Relaxed structures: amorphous SiO2/HfO2 with an oxide layer of 50% Sc and 50% Tl

Each slab has the added oxide between SiO2 below and HfO2 above. Learned potentials melted, quenched and relaxed it. DFT then relaxed only its middle, for up to 12 steps.

A slab (Hf24O104Sc4Si24Tl4), relaxed in r2SCAN:
160
Lattice="10.5 0 0 0 10.5 0 0 0 29" pbc="T T F"
O 8.869 8.301 5.335
O 10.175 5.834 5.456
O 0.759 0.532 5.593
O 0.396 3.266 5.638
O 6.502 7.397 5.582
O 6.655 10.052 5.585
O 6.299 2.237 5.722
O 8.28 4 5.737
O 0.887 8.255 5.897
Si 10.03 7.358 6.023
Si 7.415 8.677 5.98
Si 9.808 4.388 6.131
O 5.803 4.938 6.134
Si 6.811 3.659 6.328
Si 0.844 1.93 6.443
Si 6.358 0.833 6.566
Si 0.954 9.727 6.578
Si 6.037 6.415 6.778
O 2.39 1.992 7.006
O 2.43 9.941 7.246
O 4.859 0.7 7.283
O 4.779 7.23 7.42
O 7.738 0.859 7.465
O 10.222 1.77 7.643
O 9.678 7.114 7.586
O 7.6 8.695 7.622
O 10.159 9.803 7.6
Si 3.263 0.778 7.717
O 9.866 4.404 7.746
O 6.827 3.411 7.925
O 7.197 6.24 7.936
Si 9.21 0.554 8.112
Si 8.287 7.394 8.355
O 2.878 5.903 8.487
O 4.265 3.652 8.744
Si 3.914 7.117 8.763
Si 5.814 3.157 9.191
O 1.528 3.874 9.186
Si 0.093 4.656 9.165
O 3.152 8.459 9.249
O 3.096 0.655 9.334
Si 3.002 4.503 9.324
O 9.241 0.744 9.709
O 5.944 1.603 9.726
O 0.335 6.202 9.713
O 8.453 7.162 9.945
O 4.838 6.719 10.045
O 9.575 3.993 10.206
Si 3.299 9.777 10.211
O 10.039 8.946 10.405
O 6.295 4.019 10.473
Si 9.969 7.303 10.568
O 4.848 9.85 10.683
O 7.4 9.904 10.703
Si 6.083 0.368 10.797
Si 9.01 10.132 10.846
O 3.35 4.78 10.898
Si 4.228 6.056 11.399
O 2.317 9.618 11.486
Si 9.356 3.96 11.789
Si 6.576 4.506 11.98
O 8.779 2.472 12.092
O 10.479 7.161 12.087
O 8.112 4.975 12.153
O 6.086 0.949 12.299
O 5.515 5.684 12.314
O 3.283 7.002 12.278
O 9.354 0.018 12.399
O 0.161 4.24 12.638
Hf 1.689 8.074 12.612
O 6.234 3.428 13.148
Si 9.187 1.41 13.244
Si 6.303 1.852 13.599
O 7.809 1.457 14.224
O 10.391 1.823 14.185
Hf 0.861 3.824 14.449
O 2.745 3.263 14.514
O 1.806 8.302 14.482
Tl 5.323 7.576 14.583
O 5.157 1.76 14.682
Tl 2.794 0.733 14.854
O 1.021 5.739 14.932
Hf 4.635 3.717 15.402
O 3.893 5.657 15.395
Tl 8.945 6.678 15.38
O 10.001 3.747 15.981
Hf 2.321 6.892 15.952
O 6.725 3.615 16.136
Sc 8.52 2.429 16.289
O 3.795 8.287 16.418
Tl 6.793 9.555 16.776
O 3.915 3.007 16.988
O 8.839 0.666 17.426
O 1.329 8.236 17.536
O 8.893 8.336 17.527
O 4.715 0.218 17.694
O 1.55 0.299 17.731
O 1.738 5.708 17.654
O 8.5 5.738 17.71
Sc 10.211 4.501 17.934
Hf 3.174 9.479 17.899
O 4.948 5.303 18.017
Sc 6.885 4.381 18.078
Hf 10.259 9.638 18.104
O 8.735 3.177 18.2
O 1.217 3.224 18.438
Hf 3.113 4.212 18.356
O 6.584 7.946 18.894
O 6.423 2.673 18.984
Hf 8.447 7.101 19.189
O 3.377 7.985 19.234
Hf 5.04 1.336 19.322
Sc 8.247 1.524 19.33
Hf 1.442 6.986 19.345
Hf 1.645 1.529 19.377
Hf 5.087 6.767 19.382
O 3.419 2.678 19.591
O 10.288 8.262 19.635
O 10.262 0.533 19.724
O 10.34 5.644 19.696
O 3.179 0.155 19.807
O 6.737 0.27 19.836
O 6.845 5.591 19.841
O 3.134 5.566 19.892
O 1.496 1.492 21.458
O 5 1.488 21.457
O 8.504 1.491 21.462
O 1.5 6.743 21.47
O 5.002 6.738 21.467
O 8.508 6.74 21.466
O 1.503 4.216 21.666
O 5 4.212 21.656
O 8.505 4.214 21.661
O 1.504 9.463 21.658
O 5.005 9.461 21.652
O 8.508 9.463 21.655
Hf 3.254 0.078 21.938
Hf 6.756 0.078 21.941
Hf 10.255 0.082 21.944
Hf 6.752 5.329 21.947
Hf 3.253 5.33 21.953
Hf 10.254 5.332 21.954
Hf 1.502 2.74 23.048
Hf 5 2.74 23.043
Hf 8.502 2.743 23.048
Hf 5.006 7.994 23.047
Hf 8.507 7.995 23.048
Hf 1.505 7.996 23.053
O 3.25 1.447 23.409
O 6.752 1.447 23.414
O 10.252 1.45 23.418
O 3.254 6.701 23.424
O 6.757 6.699 23.418
O 10.254 6.702 23.428
O 3.254 3.889 23.48
O 6.749 3.889 23.471
O 10.252 3.891 23.48
O 3.257 9.144 23.471
O 6.756 9.141 23.469
O 10.256 9.146 23.476

A slab (Hf24O104Sc4Si24Tl4), relaxed in r2SCAN:
160
Lattice="10.5 0 0 0 10.5 0 0 0 29" pbc="T T F"
O 4.819 0.511 5.363
O 2.461 5.691 5.527
O 5.513 8.206 5.515
O 1.726 8.403 5.63
O 7.354 10.024 5.631
O 10.147 10.12 5.603
O 2.208 0.648 5.691
O 3.628 3.132 5.717
O 5.112 5.533 5.704
O 7.657 6.452 5.668
O 10.402 6.494 5.897
Si 3.611 1.467 6.04
Si 5.764 9.775 5.958
Si 3.704 4.766 6.13
Si 6.106 6.777 6.107
Si 1.202 9.896 6.11
Si 1.471 6.856 6.164
Si 8.765 9.824 6.448
Si 8.962 6.721 6.639
O 8.879 8.307 7.044
O 8.666 0.412 7.637
O 3.866 1.414 7.64
O 5.441 9.821 7.565
O 6.324 6.992 7.712
O 1.096 9.805 7.714
O 8.414 3.063 7.785
O 3.632 4.993 7.75
O 1.766 6.825 7.773
O 8.94 5.704 7.918
Si 7.987 1.631 8.434
Si 5.03 0.634 8.457
O 6.371 1.542 8.507
Si 3.048 6.274 8.595
Si 8.961 4.293 8.715
O 4.09 7.516 8.793
O 0.04 3.918 9.076
O 0.32 1.25 9.157
Si 5.69 7.244 9.153
Si 0.451 10.091 9.226
O 9.473 9.296 9.566
O 6.781 8.269 9.827
O 4.544 0.151 9.9
Si 0.633 2.637 9.919
O 8.313 1.724 10.038
O 8.175 4.582 10.067
O 2.8 5.727 10.106
O 5.473 5.933 10.131
O 2.193 2.777 10.331
Si 8.359 8.388 10.382
O 1.383 9.708 10.454
O 8.958 6.912 10.639
Si 4.168 5.533 11.019
O 10.35 2.59 11.377
Si 4.645 0.171 11.502
Si 8.732 2.31 11.494
O 4.182 4.007 11.54
Si 8.525 5.398 11.466
Tl 0.924 7.359 11.625
Si 3.027 2.86 11.741
O 8.148 9.098 11.847
O 6.173 0.406 11.964
O 3.755 1.416 12.04
O 8.073 3.578 12.223
O 3.992 6.587 12.229
O 4.12 9.282 12.164
O 9.944 5.3 12.26
O 7.24 6.029 12.259
O 8.635 1.056 12.536
Si 7.544 10.357 12.643
Tl 1.029 0.116 12.676
O 2.062 3.131 12.979
Si 4.223 7.939 13.081
Sc 0.445 4.181 13.527
Si 6.825 6.498 13.722
O 5.744 7.81 13.686
O 7.303 10.113 14.211
Tl 6.906 2.833 14.279
O 3.138 8.02 14.254
O 6.054 5.296 14.456
O 7.979 7.209 14.585
O 1.609 5.294 14.763
O 9.947 3.296 15.003
O 0.229 7.865 15.162
Tl 3.351 1.06 15.446
O 4.211 3.537 15.633
Hf 2.006 7.07 15.6
Hf 7.064 8.675 15.56
O 10.425 0.492 15.912
Sc 2.458 4.16 16.307
Hf 5.332 5.08 16.32
O 6.065 7.153 16.494
Hf 10.385 9.167 16.525
Hf 9.98 2.277 16.598
O 3.567 6.107 16.587
O 5.687 9.652 16.92
O 1.904 8.819 16.978
O 1.529 2.46 17.136
O 7.029 4.529 17.139
O 8.35 9.094 17.056
O 7.959 1.73 17.265
O 1.424 5.666 17.503
Sc 6.033 0.927 17.727
O 4.189 1.338 18.137
O 3.594 3.958 18.171
Hf 5.425 7.997 18.163
O 9.743 3.41 18.416
O 5.218 5.938 18.571
O 8.992 6.282 18.557
O 10.396 8.791 18.557
Hf 7.246 5.465 18.83
O 3.619 7.905 18.838
Hf 2.619 2.253 18.915
Hf 3.076 5.755 18.888
Sc 0.098 5.337 18.964
Hf 1.884 8.961 18.995
Hf 8.422 2.173 19.2
Hf 8.563 9.304 19.18
O 6.889 0.297 19.432
O 9.466 0.512 19.395
O 1.789 0.402 19.521
O 6.918 7.704 19.469
O 7.019 3.663 19.669
O 1.628 4.009 19.665
O 1.436 7.042 19.665
O 2.888 2.09 21.228
O 8.141 2.091 21.246
O 2.884 5.589 21.228
O 8.136 5.594 21.245
O 2.89 9.103 21.229
O 8.145 9.1 21.247
O 0.359 2.09 21.433
O 5.615 2.093 21.438
O 0.356 5.589 21.429
O 5.61 5.594 21.432
O 0.361 9.092 21.434
O 5.616 9.095 21.438
Hf 1.476 0.342 21.715
Hf 6.73 0.344 21.732
Hf 1.472 3.84 21.712
Hf 6.726 3.843 21.728
Hf 1.471 7.341 21.711
Hf 6.725 7.343 21.729
Hf 4.135 2.092 22.819
Hf 9.393 2.088 22.829
Hf 4.134 5.592 22.817
Hf 9.39 5.588 22.828
Hf 4.138 9.095 22.817
Hf 9.395 9.091 22.829
O 0.042 0.339 23.249
O 2.845 0.347 23.19
O 8.099 0.343 23.208
O 0.038 3.839 23.247
O 2.841 3.844 23.185
O 5.281 3.845 23.246
O 8.095 3.842 23.202
O 0.038 7.337 23.244
O 2.842 7.344 23.18
O 5.28 7.343 23.248
O 8.095 7.343 23.202
O 5.285 0.342 23.251

A slab (Hf24O104Sc4Si24Tl4), relaxed in r2SCAN:
160
Lattice="10.5 0 0 0 10.5 0 0 0 29" pbc="T T F"
O 9.397 2.346 5.251
O 0.727 4.237 5.285
O 8.346 4.826 5.258
O 1.41 1.772 5.721
Si 9.644 3.925 5.653
O 10.32 10.194 5.742
O 3.377 3.662 5.928
O 6.551 6.678 5.864
Si 10.37 1.303 6.037
Si 1.814 3.294 6.131
O 2.364 9.515 6.246
Si 7.235 5.285 6.375
O 6.019 4.172 6.519
O 4.699 8.564 6.47
Si 0.819 9.331 6.697
O 4.219 6.012 6.789
Si 4.443 4.417 6.912
Si 5.361 7.169 6.856
O 0.429 7.787 7.025
O 9.6 4.135 7.24
Si 3.451 9.07 7.374
O 9.992 1.498 7.619
O 1.483 3.366 7.729
O 7.773 5.666 7.884
O 2.749 7.837 8.212
O 0.869 9.965 8.197
O 4.112 3.984 8.437
Si 0.24 4.218 8.358
Si 1.226 7.245 8.373
O 5.928 7.349 8.384
O 4.053 10.207 8.377
O 0.948 5.666 8.47
Si 10.428 0.563 8.872
Si 7.339 6.81 8.99
O 7.992 8.277 9.243
O 9.139 10.42 9.474
O 6.003 1.115 9.621
O 0.606 7.857 9.726
Si 4.543 0.38 9.775
O 3.58 1.686 9.795
O 10.068 3.918 9.758
O 0.762 1.426 9.873
Si 3.705 3.301 9.863
O 7.631 6.109 10.424
Si 8.334 9.385 10.367
O 8.374 2.112 10.482
O 2.216 3.518 10.577
Si 6.999 1.346 10.889
Si 9.364 3.237 11.014
O 4.71 3.805 10.996
Si 1.464 2.165 11.082
O 4.53 9.965 11.139
Si 0.128 7.937 11.247
O 7.326 10.287 11.259
O 9.249 8.727 11.493
O 10.177 6.409 11.639
Si 8.581 5.908 11.74
O 8.639 4.297 11.944
O 2.16 1.04 11.967
O 0.123 2.685 11.963
O 1.227 8.838 12.012
O 6.426 2.267 12.064
Si 5.312 3.413 12.472
Si 4.665 9.536 12.785
Si 1.707 10.203 12.815
O 5.753 4.799 13.104
O 8.003 6.548 13.062
O 5.211 8.056 13.136
O 3.125 9.675 13.371
O 4.332 2.564 13.49
O 5.462 0.174 13.633
O 0.567 0.29 13.783
Tl 1.917 6.253 13.762
Sc 0.06 2.833 14.177
Hf 6.085 6.44 14.23
O 0.007 4.746 14.361
Si 5.111 1.509 14.532
Sc 9.175 6.345 14.777
O 10.485 7.82 14.754
O 6.409 2.31 15.037
O 7.476 7.621 15.246
O 9.194 2.288 15.26
O 7.629 5.038 15.288
Sc 10.151 9.688 15.274
O 4.924 6.132 15.758
O 4.268 1.121 15.857
Tl 3.268 8.44 15.863
Hf 7.694 3.314 16.126
O 8.524 10.008 16.522
O 1.06 10.184 16.471
Hf 7.204 8.47 16.973
O 5.516 9.47 16.997
Tl 1.05 5.4 17.105
O 9.255 4.132 17.646
O 6.563 4.194 17.749
O 9.3 7.06 17.693
Hf 4.632 0.629 17.768
Sc 4.849 5.76 17.83
O 3.104 6.793 17.847
O 6.605 1.502 17.942
O 2.862 1.863 17.95
O 10.091 1.709 17.999
O 6.508 6.859 17.986
Hf 1.331 0.478 18.219
Hf 8.571 0.425 18.358
Hf 8.03 5.57 18.454
O 3.009 9.75 18.571
O 7.911 9.119 18.957
O 10.333 9.853 19.048
O 4.51 4.121 19.192
O 1.181 4.134 19.301
Hf 6.346 2.959 19.466
Hf 9.928 3.119 19.476
Hf 2.946 7.868 19.468
Hf 9.744 7.993 19.483
Hf 2.854 3.041 19.591
O 4.701 1.624 19.884
O 8.073 4.092 19.89
O 1.091 7.185 19.898
Tl 5.721 9.218 19.866
O 1.2 1.647 20.047
O 8.189 1.573 19.996
O 4.541 6.854 20.026
O 8.336 6.702 20.1
O 2.904 2.823 21.659
O 6.405 2.824 21.66
O 9.899 2.826 21.661
O 2.904 8.074 21.671
O 6.405 8.076 21.672
O 9.897 8.078 21.673
O 2.906 0.296 21.857
O 6.407 0.296 21.86
O 9.905 0.298 21.86
O 2.907 5.549 21.863
O 6.408 5.55 21.864
O 9.907 5.551 21.867
Hf 1.156 1.412 22.142
Hf 4.658 1.411 22.142
Hf 8.155 1.414 22.145
Hf 1.156 6.664 22.156
Hf 4.658 6.663 22.156
Hf 8.156 6.667 22.16
Hf 2.907 4.074 23.245
Hf 6.407 4.073 23.247
Hf 9.906 4.075 23.248
Hf 2.906 9.329 23.251
Hf 6.406 9.329 23.254
Hf 9.905 9.331 23.255
O 1.155 2.781 23.613
O 4.656 2.78 23.614
O 8.155 2.781 23.62
O 1.153 8.035 23.626
O 4.655 8.034 23.628
O 8.153 8.035 23.634
O 1.16 5.221 23.679
O 4.657 5.22 23.678
O 8.158 5.222 23.68
O 1.157 10.476 23.673
O 4.655 10.476 23.674
O 8.156 10.478 23.676

A slab (Hf24O104Sc4Si24Tl4), relaxed in r2SCAN:
160
Lattice="10.5 0 0 0 10.5 0 0 0 29" pbc="T T F"
O 9.19 0.723 5.286
O 6.332 1.3 5.265
O 3.861 0.31 5.429
O 1.359 10.039 5.512
O 3.289 8.157 5.692
O 3.444 5.372 5.845
Si 7.74 1.018 6.04
Si 4.929 1.329 6.119
Si 2.856 9.693 6.075
Si 10.483 0.13 6.157
O 4.402 2.863 6.199
Si 3.821 6.833 6.471
O 5.456 6.79 6.489
O 1.947 3.514 6.844
Si 3.469 4.04 6.795
O 7.414 4.981 6.758
O 7.447 10.14 6.822
O 8.003 7.577 6.854
O 0.426 1.409 7.027
O 7.867 2.301 7.026
O 9.841 3.925 6.992
O 9.927 9.384 7.03
Si 6.879 6.454 7.183
Si 0.567 2.962 7.419
Si 8.284 3.799 7.454
Si 8.409 9.022 7.46
O 5.157 0.792 7.653
O 3.045 9.826 7.705
O 3.082 6.84 7.95
Tl 0.151 6.605 8.238
O 3.98 4.497 8.3
O 5.314 8.679 8.473
Si 4.472 10.071 8.478
O 6.716 6.516 8.802
O 0.556 2.949 9.037
O 8.104 3.951 9.046
O 8.279 9.181 9.052
Si 3.535 5.897 9.204
Si 5.866 7.679 9.63
O 7.66 1.113 10.037
O 4.452 10.446 10.038
O 2.198 5.958 10.114
O 4.649 6.681 10.11
O 2.506 1.406 10.164
Si 0.993 1.91 10.299
Si 7.764 2.817 10.285
Si 7.724 9.952 10.373
O 0.217 0.48 10.542
O 0.487 8.143 10.608
O 6.523 8.771 10.677
O 6.358 3.309 10.895
O 10.407 5.523 10.895
Si 3.606 0.753 11.18
Si 1.086 6.674 11.171
O 8.96 3.233 11.276
Si 10.459 9.575 11.437
O 0.956 2.988 11.502
O 8.82 9.605 11.479
Si 10.268 4.088 11.731
O 4.305 2.046 11.813
Si 5.714 2.676 12.28
O 3.206 10.216 12.357
O 6.702 1.443 12.642
O 1.615 6.815 12.637
Tl 7.93 7.021 12.928
O 0.473 9.495 12.912
O 10.365 4.535 13.245
O 5.571 3.698 13.488
Tl 2.931 4.76 13.773
O 8.978 2.042 13.907
Si 7.601 1.237 13.987
Si 3.505 9.795 13.963
O 4.464 8.511 14.12
O 7.782 10.157 14.107
Sc 0.968 7.853 14.315
O 4.086 0.688 14.595
Tl 0.807 0.973 14.706
Sc 9.472 3.746 14.738
O 7.907 4.906 14.676
O 9.636 7.501 14.855
O 2.204 9.417 14.887
O 7.115 7.566 15.234
O 6.782 1.889 15.28
Hf 6.166 4.127 15.441
O 4.967 5.664 15.45
O 1.774 6.353 15.533
Hf 5.169 7.623 15.826
Hf 7.872 9.375 15.921
Sc 8.614 6.361 16.107
Hf 5.069 0.972 16.237
O 5.907 9.69 16.245
O 9.681 10.327 16.174
O 10.204 4.875 16.289
Si 1.261 5.283 16.622
O 2.179 3.91 16.663
O 4.98 2.993 16.781
O 7.385 4.615 17.124
O 3.799 8.046 17.351
O 8.666 8.096 17.401
O 3.812 0.593 17.71
O 6.162 7.296 17.672
O 0.829 8.435 17.871
O 7.786 0.138 17.968
Hf 2.606 9.507 18.02
Hf 3.524 3.604 18.084
Hf 9.887 9.9 18.094
O 1.148 0.522 18.16
O 1.292 5.755 18.184
O 4.011 5.336 18.644
Hf 7.655 4.576 19.042
O 9.136 6.049 19.111
Hf 4.631 7.147 19.112
Hf 7.605 7.622 19.149
Hf 0.431 7.065 19.3
Hf 7.875 1.47 19.436
Sc 0.654 2.047 19.366
O 6.469 2.998 19.538
O 9.234 3.142 19.489
O 2.383 3.053 19.638
O 9.657 0.677 19.705
O 6.415 5.968 19.677
O 2.728 8.421 19.714
O 9.481 8.534 19.779
O 6.005 8.63 19.84
O 0.801 1.971 21.403
O 4.297 1.972 21.405
O 7.8 1.971 21.404
O 0.801 7.222 21.408
O 4.298 7.221 21.409
O 7.796 7.223 21.408
O 0.798 4.493 21.596
O 4.299 4.494 21.601
O 7.799 4.494 21.599
O 0.798 9.743 21.599
O 4.301 9.746 21.598
O 7.798 9.743 21.602
Hf 2.548 3.376 21.889
Hf 6.048 3.376 21.889
Hf 9.548 3.375 21.889
Hf 2.549 8.626 21.892
Hf 6.047 8.624 21.895
Hf 9.548 8.625 21.893
Hf 0.799 0.71 22.985
Hf 4.3 0.71 22.986
Hf 7.799 0.709 22.987
Hf 0.799 5.959 22.987
Hf 4.298 5.96 22.99
Hf 7.799 5.96 22.988
O 2.547 1.999 23.361
O 6.049 1.994 23.356
O 9.548 1.995 23.357
O 2.546 4.808 23.415
O 6.049 4.804 23.418
O 9.549 4.806 23.416
O 2.548 7.25 23.364
O 6.045 7.245 23.364
O 9.549 7.246 23.362
O 2.55 10.06 23.414
O 6.048 10.054 23.423
O 9.549 10.056 23.419

A slab (Hf24O104Sc4Si24Tl4), relaxed in r2SCAN:
160
Lattice="10.5 0 0 0 10.5 0 0 0 29" pbc="T T F"
O 3.067 4.83 5.293
O 5.625 4.54 5.413
O 4.667 7.1 5.362
O 2.52 8.545 5.489
O 5.421 1.825 5.674
O 1.335 2.779 5.703
O 0.708 10.421 5.746
Si 4.436 5.567 5.808
O 0.04 7.7 5.823
O 4.965 9.688 5.806
O 9.241 5.176 5.934
Si 4.02 8.399 6.098
O 3.071 0.876 6.195
O 7.597 3.036 6.173
Si 1.106 8.886 6.206
Si 1.522 1.25 6.309
Si 5.995 3.208 6.278
Si 2.011 4.146 6.335
Si 4.64 0.647 6.44
Si 10.241 6.297 6.601
O 1.077 5.396 6.789
Si 8.636 4.002 6.903
O 4.352 5.691 7.428
O 9.753 3.099 7.644
O 2.792 3.655 7.689
O 3.855 8.33 7.728
O 5.402 3.393 7.803
O 1.316 8.785 7.833
O 1.115 1.322 7.854
O 5.012 0.699 8.024
O 9.558 6.74 8.021
O 7.817 4.798 8.059
Si 4.153 4.334 8.287
Si 10.461 2.067 8.662
Si 2.661 8.774 8.75
Si 8.626 5.834 8.989
Tl 7.48 9.506 9.255
O 2.945 10.245 9.326
O 9.476 0.963 9.403
Si 4.239 0.697 9.475
O 7.578 6.804 9.713
O 4.234 4.849 9.779
O 2.512 7.761 10.003
O 3.751 2.116 10.122
O 0.382 2.717 10.108
O 9.46 5.018 10.11
O 5.287 0.026 10.517
Si 9.919 1.616 10.889
Si 4.652 5.172 11.307
Si 7.293 6.98 11.336
O 0.804 6.244 11.373
Si 2.174 7.12 11.449
O 5.924 6.098 11.536
O 8.559 2.086 11.623
Si 9.879 5.431 11.645
O 7.247 8.512 11.649
Si 3.676 2.551 11.739
O 0.301 0.652 11.82
O 3.298 5.947 11.866
O 4.84 3.703 11.962
O 8.572 6.292 12.118
Si 5.167 0.022 12.167
O 2.384 3.228 12.382
O 3.975 1.143 12.499
O 6.457 0.812 12.713
O 10.272 4.326 12.744
O 2.181 8.062 12.733
O 4.765 9.145 12.787
Si 7.874 1.474 12.992
O 8.826 0.224 13.421
Si 10.449 0.419 13.414
Hf 1.775 4.815 13.492
O 0.576 9.542 13.874
O 0.707 6.567 14.003
O 7.881 2.566 14.155
Sc 4.459 7.838 14.244
Tl 8.02 8.354 14.231
O 0.323 1.689 14.293
Si 1.258 8.117 14.276
O 6.029 6.721 14.581
O 3.285 5.5 14.653
Sc 9.658 3.287 14.831
Tl 3.048 0.626 15.018
O 0.965 4.342 15.238
O 2.632 8.367 15.172
O 8.719 5.124 15.455
O 5.118 9.266 15.539
O 0.309 8.004 15.818
Tl 6.054 1.815 15.859
Sc 6.761 5.712 16.039
Hf 10.468 6.018 16.022
O 5.402 4.206 16.187
Hf 3.664 4.966 16.542
O 10.037 2.981 16.876
O 4.636 6.611 17.169
Sc 1.917 8.272 17.158
O 3.009 3.018 17.345
O 7.166 7.495 17.259
Hf 5.507 8.718 17.317
O 1.726 6.196 17.358
O 7.601 2.205 17.691
O 9.494 5.966 17.829
Hf 1.173 2.624 18.066
O 0.905 0.678 18.212
O 3.649 8.627 18.206
O 6.174 10.29 18.248
Hf 8.803 3.662 18.331
O 7.22 4.913 18.522
O 0.621 8.423 18.632
O 3.973 4.861 18.904
Hf 7.644 6.722 19.035
O 0.377 4.218 19.054
Hf 4.022 6.821 19.237
Hf 7.396 0.964 19.256
Hf 4.039 2.982 19.291
Hf 0.487 6.265 19.278
O 8.825 10.048 19.359
Hf 0.179 10.053 19.616
O 5.754 2.198 19.848
O 9.07 2.335 19.808
O 2.292 2.352 19.832
O 5.839 7.453 19.762
O 2.223 7.09 19.959
O 9.316 7.241 19.96
O 0.487 0.839 21.491
O 3.985 0.837 21.492
O 7.487 0.838 21.49
O 0.488 6.089 21.493
O 3.985 6.087 21.494
O 7.485 6.088 21.492
O 0.488 3.366 21.686
O 3.987 3.365 21.687
O 7.486 3.364 21.685
O 0.487 8.615 21.686
O 3.987 8.613 21.689
O 7.488 8.614 21.685
Hf 2.236 2.252 21.976
Hf 5.736 2.252 21.975
Hf 9.237 2.252 21.974
Hf 2.236 7.501 21.978
Hf 5.737 7.501 21.977
Hf 9.237 7.501 21.977
Hf 0.488 4.837 23.075
Hf 3.987 4.836 23.077
Hf 7.487 4.837 23.076
Hf 0.487 10.088 23.076
Hf 3.988 10.087 23.077
Hf 7.487 10.087 23.073
O 2.235 0.882 23.45
O 5.737 0.882 23.449
O 9.235 0.881 23.447
O 9.236 6.13 23.449
O 2.238 3.69 23.5
O 5.737 3.691 23.5
O 9.236 3.69 23.499
O 2.234 6.132 23.453
O 5.736 6.133 23.452
O 2.237 8.94 23.502
O 5.738 8.942 23.499
O 9.237 8.94 23.501

A slab (Hf24O104Sc4Si24Tl4), relaxed in r2SCAN:
160
Lattice="10.5 0 0 0 10.5 0 0 0 29" pbc="T T F"
O 4.816 9.271 5.238
O 5.303 1.534 5.364
O 7.318 10.379 5.449
O 2.946 6.941 5.461
O 1.127 8.597 5.552
O 5.71 4.229 5.665
Si 5.718 0.02 5.812
O 1.994 0.681 5.882
O 5.503 6.865 5.946
O 0.053 6.23 6.028
Si 4.252 7.87 5.954
Si 1.434 7.113 6.147
Si 5.011 2.874 6.246
O 3.381 3.003 6.212
O 7.854 5.862 6.164
O 9.991 10.393 6.155
O 0.699 2.908 6.322
O 8.59 2.023 6.439
Si 1.025 9.971 6.381
Si 8.499 0.38 6.461
Si 6.28 5.552 6.453
Si 2.096 2.129 6.638
Si 9.253 5.872 6.996
Si 9.8 2.844 7.169
O 5.594 0.103 7.435
O 3.852 8.416 7.421
O 9.397 4.352 7.535
O 5.571 2.79 7.791
O 1.685 7.072 7.767
O 1.512 9.627 7.911
O 8.112 10.235 7.904
O 6.005 5.307 8.054
O 2.183 1.842 8.242
O 9.069 6.907 8.26
Si 2.499 8.381 8.302
O 10.091 1.973 8.505
Si 6.66 10.375 8.617
Si 5.738 3.947 8.93
O 6.129 8.94 9.199
Si 1.039 2.148 9.343
O 4.328 3.82 9.738
O 2.868 8.422 9.846
O 6.694 0.858 9.904
Si 9.056 6.79 9.884
O 1.613 3.537 10.009
O 6.92 3.819 10.04
O 2.935 5.83 10.314
O 10.416 7.581 10.334
O 9.05 5.274 10.439
O 0.888 1.078 10.53
O 7.673 7.398 10.479
Si 2.997 4.231 10.558
Si 6.293 8.211 10.622
Si 3.31 7.27 10.9
O 8.927 10.426 10.863
O 4.922 7.456 11.121
Si 7.854 4.482 11.241
Si 7.38 0.249 11.254
Si 10.355 0.337 11.52
O 6.577 9.404 11.709
Si 0.597 7.935 11.76
O 0.631 9.526 12.006
O 8.649 3.371 12.146
O 3.136 3.893 12.141
O 2.182 7.496 12.076
O 7.027 5.376 12.265
O 7.322 1.227 12.515
O 10.016 1.274 12.791
O 10.222 7.154 12.851
Tl 3.496 0.919 13.016
Si 8.614 2.068 13.102
Si 3.291 4.476 13.697
O 4.457 5.559 13.795
Sc 6.372 5.72 14.085
O 1.872 5.083 14.176
Hf 0.771 6.685 14.422
O 3.63 3.198 14.637
O 8.455 2.071 14.683
Tl 6.813 9.657 14.828
O 1.368 8.401 15.036
O 7.206 4.363 15.291
O 2.957 0.638 15.353
O 7.094 6.94 15.56
O 4.6 8.397 15.634
O 5.733 1.28 15.661
O 9.896 6.61 15.804
Tl 0.527 1.908 16.121
Sc 2.958 9.271 16.094
Hf 3.997 2.098 16.246
Hf 7.213 2.526 16.246
Hf 8.285 5.563 16.644
Sc 0.143 8.397 16.861
Sc 5.732 7.644 17
O 10.361 10.328 17.133
O 5.519 3.358 17.231
O 8.714 3.581 17.228
O 2.015 8.001 17.492
O 6.487 9.237 17.821
O 6.779 5.878 17.944
O 2.914 2.268 17.975
O 3.31 10.125 17.964
O 7.225 1.587 18.233
O 9.682 5.615 18.248
Tl 2.684 4.993 18.507
O 9.884 8.412 18.667
O 10.434 1.857 18.926
O 4.634 7.338 18.878
Hf 6.134 3.232 19.125
Hf 9.71 3.653 19.103
Hf 10.027 10.423 19.16
Hf 6.399 0.016 19.281
Hf 2.872 8.359 19.265
Hf 3.122 0.907 19.44
O 5.01 1.698 19.643
Hf 6.246 6.456 19.768
Hf 10.013 6.783 19.824
O 1.431 10.018 19.9
O 7.936 4.002 19.989
O 0.78 4.478 20.008
O 5.018 4.657 19.958
O 1.431 7.279 20.026
O 8.186 10.066 20.015
O 8.025 7.13 20.118
O 4.497 9.736 20.069
O 2.898 0.532 21.662
O 6.394 0.529 21.663
O 9.898 0.528 21.668
O 2.9 5.782 21.67
O 6.396 5.779 21.673
O 9.895 5.778 21.672
O 2.893 3.256 21.864
O 6.394 3.254 21.864
O 9.899 3.251 21.863
O 2.894 8.507 21.867
O 6.397 8.501 21.863
O 9.895 8.503 21.859
Hf 1.144 9.619 22.149
Hf 8.145 9.617 22.149
Hf 1.145 4.367 22.157
Hf 4.644 4.369 22.157
Hf 8.148 4.368 22.155
Hf 4.647 9.616 22.15
Hf 2.895 1.779 23.249
Hf 6.394 1.781 23.247
Hf 9.896 1.782 23.25
Hf 2.895 7.032 23.254
Hf 6.396 7.03 23.254
Hf 9.896 7.035 23.252
O 1.153 0.486 23.622
O 4.647 0.486 23.622
O 8.139 0.489 23.619
O 1.152 5.739 23.626
O 4.646 5.736 23.632
O 8.147 5.738 23.628
O 1.144 2.926 23.682
O 4.641 2.926 23.678
O 8.147 2.928 23.675
O 1.141 8.179 23.676
O 4.647 8.176 23.675
O 8.146 8.18 23.675
